Relaxed structures from a DFT study of Te on Si's site at the 30° Shockley partial in Si (Fd-3m)

They can include metastable forms and reference structures, such as a clean host or a free molecule. Learned potentials proposed many of the starting structures, and made any amorphous part.

The defect in the dipole's cell (Si575Te), relaxed in r2SCAN:
576
Lattice="20.5541 -18.8822 0.9265 19.5229 18.8822 -0.7957 0 0 15.3992" pbc="T T T"
Si 11.989 6.636 -0.26
Si 12.007 9.009 -0.296
Si 27.566 9.823 -0.268
Si 25.379 6.674 -0.185
Si 25.36 9.022 -0.187
Si 14.245 9.798 -0.183
Si 21.013 2.742 -0.057
Si 16.547 3.532 -0.09
Si 23.221 3.531 -0.086
Si 16.499 5.888 -0.149
Si 23.17 5.883 -0.132
Si 18.724 6.668 -0.124
Si 18.71 9.024 -0.13
Si 20.932 9.808 -0.13
Si 14.28 12.163 -0.146
Si 20.945 12.164 -0.093
Si 16.521 12.948 -0.089
Si 23.162 12.953 -0.126
Si 23.201 15.308 -0.055
Si 16.629 15.304 0.021
Si 18.85 16.107 0.021
Si 12.375 -0.411 0.135
Si 14.546 0.389 0.061
Si 25.762 -2.748 0.213
Si 12.416 -2.779 0.259
Si 28.089 -6.661 0.399
Si 10.286 -6.036 0.433
Si 10.281 -3.728 0.433
Si 30.373 -3.453 0.422
Si 30.327 -5.843 0.524
Si 8.047 -6.727 0.555
Si 5.883 -2.772 0.677
Si 32.636 -2.714 0.87
Si 5.955 -0.39 0.853
Si 3.791 0.412 0.948
Si 39.564 -0.405 1.083
Si 37.374 0.401 1.139
Si 4.065 2.767 1.165
Si 6.332 3.533 1.244
Si 32.836 -0.369 1.293
Si 6.376 5.898 1.317
Si 33.115 3.615 1.439
Si 33.131 5.952 1.481
Si 8.626 6.65 1.517
Si 30.907 2.874 1.642
Si 28.699 6.714 1.599
Si 28.686 9.053 1.626
Si 10.879 9.838 1.587
Si 9.185 -0.624 1.716
Si 10.948 2.694 1.679
Si 13.138 5.873 1.689
Si 26.503 5.896 1.724
Si 24.252 9.806 1.746
Si 24.347 2.744 1.834
Si 13.173 3.512 1.764
Si 26.546 3.541 1.765
Si 19.84 5.882 1.808
Si 15.369 6.664 1.765
Si 22.056 6.666 1.794
Si 15.364 9.025 1.754
Si 22.038 9.018 1.789
Si 17.596 9.807 1.797
Si 17.618 12.166 1.837
Si 24.255 12.153 1.778
Si 19.847 12.953 1.845
Si 28.833 -0.375 1.916
Si 24.473 0.389 1.915
Si 17.674 2.745 1.856
Si 19.89 3.528 1.856
Si 19.916 15.309 1.935
Si 22.133 16.109 1.902
Si 15.589 -0.4 2.033
Si 22.266 -0.4 1.957
Si 11.244 0.368 2.033
Si 17.793 0.392 1.991
Si 17.97 -16.112 2.103
Si 20.194 -15.316 2.083
Si 20.171 -3.535 2.092
Si 15.712 -2.754 2.115
Si 22.39 -2.752 2.089
Si 20.24 -12.959 2.15
Si 15.821 -12.156 2.204
Si 22.469 -12.175 2.165
Si 15.819 -9.807 2.226
Si 22.484 -9.816 2.19
Si 18.034 -9.025 2.187
Si 24.717 -9.037 2.237
Si 18.009 -6.672 2.171
Si 24.704 -6.675 2.21
Si 13.565 -5.907 2.237
Si 20.226 -5.889 2.158
Si 13.517 -3.554 2.184
Si 26.904 -3.525 2.183
Si 11.385 -9.066 2.345
Si 26.937 -5.887 2.291
Si 9.172 -2.884 2.326
Si 29.132 -2.703 2.261
Si 30.894 0.614 2.256
Si 29.202 -9.85 2.401
Si 11.372 -6.729 2.368
Si 31.455 -6.659 2.483
Si 6.944 -5.956 2.501
Si 6.966 -3.618 2.55
Si 33.706 -5.905 2.683
Si 7.259 0.368 2.7
Si 33.762 -3.541 2.783
Si 36.033 -2.775 2.848
Si 2.723 -0.403 2.869
Si 0.534 0.403 2.926
Si 36.296 -0.418 3.055
Si 34.13 0.383 3.146
Si 7.478 2.709 3.151
Si 34.199 2.765 3.313
Si 32.024 6.718 3.423
Si 9.748 3.435 3.535
Si 29.788 3.717 3.532
Si 9.753 5.827 3.477
Si 29.785 6.025 3.537
Si 11.993 9.033 3.543
Si 11.988 6.651 3.583
Si 27.581 9.809 3.58
Si 14.316 2.732 3.727
Si 27.647 2.773 3.693
Si 16.495 5.882 3.704
Si 23.179 5.884 3.713
Si 18.721 6.665 3.728
Si 25.386 6.686 3.651
Si 18.711 9.021 3.72
Si 25.365 9.032 3.656
Si 14.232 9.815 3.663
Si 20.934 9.807 3.72
Si 14.255 12.185 3.698
Si 23.173 12.953 3.723
Si 27.688 0.404 3.81
Si 21.019 2.744 3.786
Si 16.541 3.525 3.764
Si 23.227 3.53 3.756
Si 20.952 12.164 3.756
Si 16.498 12.956 3.76
Si 23.233 15.31 3.793
Si 18.946 -0.395 3.904
Si 25.516 -0.398 3.889
Si 14.435 0.384 3.943
Si 21.149 0.392 3.877
Si 16.551 15.315 3.853
Si 18.795 16.107 3.863
Si 21.278 -16.112 4.002
Si 16.884 -15.313 4.05
Si 23.52 -15.318 4.024
Si 16.832 -3.54 4.035
Si 23.512 -3.54 4.036
Si 19.035 -2.75 4
Si 12.223 -0.429 4.043
Si 16.916 -12.957 4.111
Si 23.575 -12.959 4.094
Si 19.135 -12.171 4.084
Si 19.141 -9.814 4.109
Si 21.364 -9.032 4.111
Si 14.687 -6.681 4.15
Si 21.343 -6.675 4.091
Si 16.895 -5.892 4.096
Si 23.568 -5.896 4.117
Si 12.412 -2.775 4.118
Si 25.735 -2.747 4.069
Si 25.817 -12.184 4.159
Si 12.505 -9.833 4.242
Si 25.841 -9.816 4.177
Si 14.709 -9.029 4.16
Si 28.09 -6.656 4.245
Si 28.082 -9.036 4.295
Si 10.244 -5.915 4.29
Si 10.224 -3.555 4.298
Si 30.341 -3.442 4.268
Si 8.047 -6.727 4.407
Si 30.327 -5.833 4.361
Si 5.931 -2.791 4.52
Si 6.137 -0.428 4.64
Si 32.627 -2.737 4.696
Si 30.929 0.613 4.711
Si 3.93 0.395 4.751
Si 32.979 -0.403 5.038
Si 39.497 -0.406 4.969
Si 37.303 0.395 5.038
Si 4.085 2.759 5.004
Si 6.347 3.523 5.077
Si 6.384 5.891 5.158
Si 33.129 3.612 5.256
Si 33.137 5.95 5.323
Si 30.927 2.865 5.364
Si 8.63 6.649 5.362
Si 10.871 9.849 5.438
Si 10.921 2.681 5.543
Si 13.128 5.866 5.534
Si 28.693 6.722 5.499
Si 28.687 9.058 5.501
Si 13.158 3.499 5.614
Si 26.519 3.578 5.598
Si 26.488 5.921 5.572
Si 15.36 6.662 5.613
Si 22.06 6.664 5.64
Si 15.357 9.026 5.596
Si 22.039 9.016 5.638
Si 17.592 9.805 5.641
Si 24.253 9.799 5.597
Si 24.253 12.147 5.634
Si 28.969 -0.344 5.668
Si 17.681 2.744 5.703
Si 24.332 2.75 5.689
Si 19.896 3.528 5.704
Si 19.844 5.882 5.655
Si 17.613 12.165 5.676
Si 19.845 12.953 5.687
Si 22.135 16.11 5.732
Si 15.627 -0.402 5.839
Si 22.229 -0.397 5.831
Si 17.822 0.392 5.812
Si 24.425 0.396 5.805
Si 19.909 15.31 5.758
Si 20.181 -15.317 5.94
Si 20.141 -3.538 5.933
Si 22.344 -2.751 5.922
Si 17.953 -16.116 5.961
Si 20.233 -12.96 6.003
Si 15.823 -12.155 6.049
Si 22.463 -12.172 6.018
Si 22.481 -9.813 6.04
Si 18.032 -9.026 6.038
Si 18.004 -6.674 6.023
Si 20.218 -5.891 6.007
Si 13.529 -3.556 6.035
Si 26.898 -3.509 6.027
Si 15.724 -2.755 5.958
Si 11.087 0.349 5.983
Si 15.818 -9.807 6.076
Si 24.714 -9.031 6.087
Si 24.705 -6.668 6.059
Si 13.572 -5.908 6.08
Si 26.937 -5.874 6.133
Si 29.131 -2.678 6.104
Si 29.2 -9.85 6.248
Si 11.385 -9.066 6.171
Si 11.377 -6.731 6.17
Si 31.44 -6.646 6.337
Si 9.148 -2.873 6.306
Si 6.94 -5.96 6.356
Si 6.951 -3.623 6.431
Si 33.687 -5.895 6.544
Si 33.716 -3.53 6.656
Si 35.987 -2.766 6.712
Si 2.783 -0.403 6.662
Si 0.591 0.4 6.731
Si 7.093 0.396 6.654
Si 36.151 -0.4 6.949
Si 9.142 -0.621 6.961
Si 7.448 2.726 7.021
Si 33.941 0.419 7.051
Si 34.153 2.781 7.169
Si 9.745 5.83 7.329
Si 32.026 6.719 7.268
Si 9.732 3.443 7.391
Si 29.841 3.544 7.368
Si 29.828 5.905 7.379
Si 11.985 6.644 7.429
Si 11.997 9.022 7.381
Si 27.567 9.823 7.433
Si 27.629 2.817 7.509
Si 16.5 5.888 7.55
Si 25.377 6.677 7.512
Si 25.36 9.024 7.512
Si 14.234 9.812 7.51
Si 14.257 12.182 7.542
Si 27.799 0.49 7.563
Si 14.33 2.736 7.571
Si 21.012 2.742 7.641
Si 16.549 3.532 7.609
Si 23.219 3.533 7.611
Si 23.169 5.885 7.567
Si 18.725 6.668 7.575
Si 18.709 9.024 7.568
Si 20.932 9.807 7.568
Si 20.944 12.163 7.604
Si 16.504 12.955 7.603
Si 23.163 12.951 7.573
Si 23.201 15.307 7.642
Si 25.611 -0.39 7.699
Si 21.108 0.389 7.742
Si 16.58 15.314 7.678
Si 18.819 16.107 7.696
Si 21.291 -16.113 7.843
Si 12.377 -0.411 7.836
Si 18.905 -0.398 7.768
Si 14.549 0.389 7.761
Si 16.857 -15.319 7.903
Si 23.53 -15.321 7.863
Si 23.579 -12.962 7.937
Si 19.126 -12.175 7.935
Si 21.34 -6.677 7.939
Si 16.887 -5.892 7.949
Si 16.831 -3.538 7.893
Si 23.46 -3.536 7.855
Si 19.036 -2.751 7.86
Si 25.666 -2.751 7.87
Si 16.904 -12.962 7.962
Si 25.821 -12.191 8.002
Si 19.137 -9.818 7.958
Si 25.839 -9.822 8.022
Si 14.704 -9.033 8.011
Si 21.36 -9.033 7.96
Si 14.678 -6.684 8.003
Si 23.561 -5.892 7.961
Si 12.421 -2.779 7.961
Si 12.491 -9.818 8.091
Si 28.078 -9.039 8.141
Si 28.078 -6.659 8.091
Si 10.288 -6.035 8.134
Si 10.286 -3.727 8.136
Si 30.296 -3.423 8.104
Si 30.306 -5.82 8.222
Si 8.05 -6.728 8.256
Si 5.884 -2.772 8.375
Si 32.579 -2.721 8.595
Si 5.955 -0.391 8.552
Si 3.791 0.411 8.646
Si 39.556 -0.407 8.775
Si 37.365 0.398 8.83
Si 4.064 2.766 8.864
Si 6.332 3.531 8.942
Si 32.822 -0.377 8.995
Si 6.374 5.896 9.016
Si 33.104 3.609 9.13
Si 33.127 5.947 9.176
Si 8.625 6.647 9.215
Si 30.896 2.863 9.341
Si 28.699 6.714 9.303
Si 28.687 9.053 9.329
Si 10.88 9.822 9.28
Si 9.186 -0.624 9.416
Si 10.949 2.695 9.378
Si 13.137 5.878 9.381
Si 26.498 5.907 9.425
Si 15.361 9.029 9.445
Si 24.253 9.802 9.448
Si 24.341 2.749 9.535
Si 13.173 3.515 9.459
Si 26.534 3.558 9.463
Si 19.841 5.882 9.508
Si 15.368 6.667 9.46
Si 22.058 6.665 9.495
Si 22.038 9.018 9.489
Si 17.593 9.81 9.491
Si 24.256 12.15 9.479
Si 17.613 12.169 9.527
Si 19.843 12.954 9.539
Si 28.763 -0.28 9.554
Si 24.462 0.395 9.612
Si 17.676 2.744 9.556
Si 19.893 3.527 9.558
Si 19.9 15.311 9.615
Si 22.122 16.109 9.591
Si 28.829 -2.586 9.696
Si 15.592 -0.4 9.734
Si 22.258 -0.398 9.657
Si 11.246 0.369 9.733
Si 17.796 0.392 9.693
Si 17.965 -16.115 9.798
Si 20.19 -15.319 9.78
Si 20.236 -12.962 9.849
Si 20.16 -3.535 9.794
Si 26.742 -3.542 9.82
Si 15.72 -2.754 9.819
Si 22.372 -2.751 9.786
Si 15.817 -12.16 9.903
Si 22.465 -12.179 9.864
Si 15.817 -9.81 9.925
Si 22.476 -9.82 9.888
Si 18.032 -9.027 9.887
Si 24.706 -9.043 9.933
Si 18.008 -6.674 9.871
Si 24.686 -6.682 9.905
Si 13.568 -5.906 9.938
Si 20.223 -5.889 9.857
Si 13.523 -3.553 9.887
Si 30.874 0.596 9.945
Si 11.386 -9.066 10.046
Si 26.912 -5.893 9.976
Si 9.171 -2.884 10.027
Si 29.197 -9.853 10.093
Si 11.373 -6.728 10.069
Si 31.463 -6.681 10.153
Si 6.944 -5.957 10.201
Si 6.965 -3.618 10.249
Si 33.704 -5.9 10.395
Si 7.259 0.367 10.4
Si 33.802 -3.534 10.473
Si 36.054 -2.769 10.545
Si 2.72 -0.404 10.564
Si 0.529 0.399 10.62
Si 36.297 -0.412 10.753
Si 34.135 0.401 10.83
Si 7.477 2.709 10.851
Si 34.201 2.777 11.003
Si 32.025 6.715 11.122
Si 9.747 3.435 11.234
Si 29.789 3.709 11.235
Si 9.753 5.827 11.175
Si 29.787 6.019 11.238
Si 12.002 9.025 11.24
Si 11.991 6.645 11.28
Si 27.581 9.809 11.282
Si 14.316 2.736 11.425
Si 27.638 2.788 11.391
Si 16.494 5.884 11.401
Si 23.179 5.884 11.416
Si 18.72 6.666 11.426
Si 25.389 6.679 11.363
Si 18.708 9.023 11.417
Si 25.366 9.027 11.362
Si 14.239 9.809 11.362
Si 20.932 9.808 11.418
Si 14.268 12.178 11.396
Si 23.171 12.953 11.42
Si 27.67 0.426 11.498
Si 21.021 2.743 11.49
Si 16.541 3.526 11.462
Si 23.229 3.53 11.461
Si 20.949 12.166 11.452
Si 16.51 12.955 11.46
Si 16.578 15.313 11.549
Si 23.223 15.311 11.486
Si 18.949 -0.395 11.608
Si 25.507 -0.394 11.584
Si 14.435 0.386 11.642
Si 21.152 0.39 11.583
Si 18.811 16.106 11.56
Si 21.274 -16.116 11.699
Si 16.886 -15.31 11.746
Si 23.515 -15.323 11.722
Si 16.84 -3.54 11.743
Si 23.495 -3.539 11.74
Si 19.045 -2.749 11.712
Si 12.223 -0.429 11.743
Si 16.916 -12.955 11.81
Si 23.569 -12.966 11.792
Si 19.135 -12.17 11.783
Si 19.141 -9.814 11.809
Si 21.364 -9.032 11.811
Si 21.34 -6.676 11.791
Si 16.897 -5.892 11.797
Si 23.564 -5.895 11.817
Te 30.448 -3.479 11.822
Si 12.412 -2.775 11.818
Si 25.709 -2.744 11.762
Si 25.81 -12.196 11.858
Si 12.506 -9.836 11.941
Si 25.826 -9.832 11.872
Si 14.71 -9.03 11.86
Si 14.688 -6.681 11.85
Si 28.043 -6.693 11.944
Si 28.069 -9.065 11.991
Si 10.243 -5.916 11.99
Si 10.224 -3.555 11.999
Si 8.046 -6.727 12.107
Si 30.323 -6.12 12.106
Si 5.923 -2.791 12.216
Si 6.134 -0.428 12.338
Si 3.927 0.394 12.449
Si 30.951 0.585 12.396
Si 32.972 -2.689 12.512
Si 39.5 -0.407 12.668
Si 37.307 0.398 12.737
Si 4.083 2.758 12.703
Si 33.033 -0.353 12.762
Si 6.346 3.521 12.776
Si 6.384 5.889 12.858
Si 33.134 3.608 12.956
Si 33.137 5.947 13.023
Si 30.935 2.846 13.06
Si 8.631 6.645 13.063
Si 10.92 2.682 13.243
Si 13.128 5.867 13.237
Si 28.695 6.719 13.2
Si 28.686 9.056 13.201
Si 10.89 9.808 13.152
Si 28.972 -0.342 13.338
Si 13.157 3.5 13.314
Si 26.534 3.553 13.322
Si 26.495 5.904 13.285
Si 15.362 6.659 13.312
Si 22.059 6.665 13.341
Si 15.362 9.022 13.296
Si 22.037 9.017 13.337
Si 17.594 9.804 13.342
Si 24.252 9.8 13.298
Si 24.251 12.148 13.333
Si 17.68 2.746 13.403
Si 24.338 2.747 13.395
Si 19.896 3.529 13.405
Si 19.843 5.883 13.355
Si 17.621 12.163 13.377
Si 19.849 12.953 13.388
Si 22.136 16.11 13.433
Si 15.627 -0.4 13.539
Si 22.238 -0.4 13.538
Si 17.822 0.393 13.513
Si 24.435 0.392 13.511
Si 19.914 15.31 13.464
Si 20.183 -15.317 13.638
Si 22.374 -2.753 13.65
Si 17.955 -16.114 13.659
Si 20.234 -12.959 13.702
Si 15.824 -12.156 13.749
Si 22.463 -12.173 13.717
Si 22.482 -9.813 13.74
Si 18.034 -9.025 13.739
Si 18.007 -6.673 13.725
Si 20.223 -5.89 13.711
Si 13.528 -3.557 13.735
Si 20.161 -3.536 13.651
Si 26.9 -3.527 13.702
Si 15.724 -2.754 13.66
Si 11.086 0.349 13.682
Si 15.819 -9.808 13.776
Si 24.716 -9.036 13.787
Si 24.701 -6.671 13.757
Si 13.572 -5.909 13.78
Si 26.938 -5.889 13.843
Si 29.202 -9.854 13.949
Si 11.386 -9.069 13.87
Si 11.376 -6.733 13.869
Si 29.114 -2.656 13.87
Si 9.142 -2.873 14.004
Si 31.48 -6.702 14.081
Si 6.937 -5.959 14.055
Si 6.944 -3.622 14.128
Si 33.726 -5.917 14.256
Si 33.874 -3.561 14.437
Si 36.092 -2.772 14.448
Si 2.783 -0.402 14.363
Si 0.591 0.401 14.432
Si 7.09 0.396 14.353
Si 9.14 -0.621 14.66
Si 36.173 -0.399 14.657
Si 7.447 2.726 14.721
Si 33.975 0.45 14.774
Si 34.17 2.804 14.877
Si 9.746 5.829 15.032
Si 32.028 6.714 14.969
Si 9.731 3.442 15.091
Si 29.854 3.536 15.065
Si 29.831 5.9 15.077
Si 27.66 2.764 15.231
Si 27.847 0.415 15.304
Si 14.328 2.736 15.272
Si 25.633 -0.397 15.405
Si 21.111 0.388 15.444
Si 21.291 -16.113 15.543
Si 18.907 -0.397 15.469
Si 16.872 -15.308 15.605
Si 23.531 -15.321 15.563
Si 23.58 -12.961 15.637
Si 19.133 -12.169 15.636
Si 21.348 -6.673 15.641
Si 16.887 -5.892 15.649
Si 16.831 -3.538 15.594
Si 23.529 -3.535 15.582
Si 19.037 -2.75 15.564
Si 16.912 -12.953 15.663
Si 25.823 -12.191 15.702
Si 19.143 -9.813 15.659
Si 25.843 -9.821 15.723
Si 14.704 -9.034 15.711
Si 21.367 -9.029 15.662
Si 14.677 -6.684 15.703
Si 23.574 -5.893 15.668
Si 12.491 -9.821 15.791
Si 28.084 -9.042 15.844
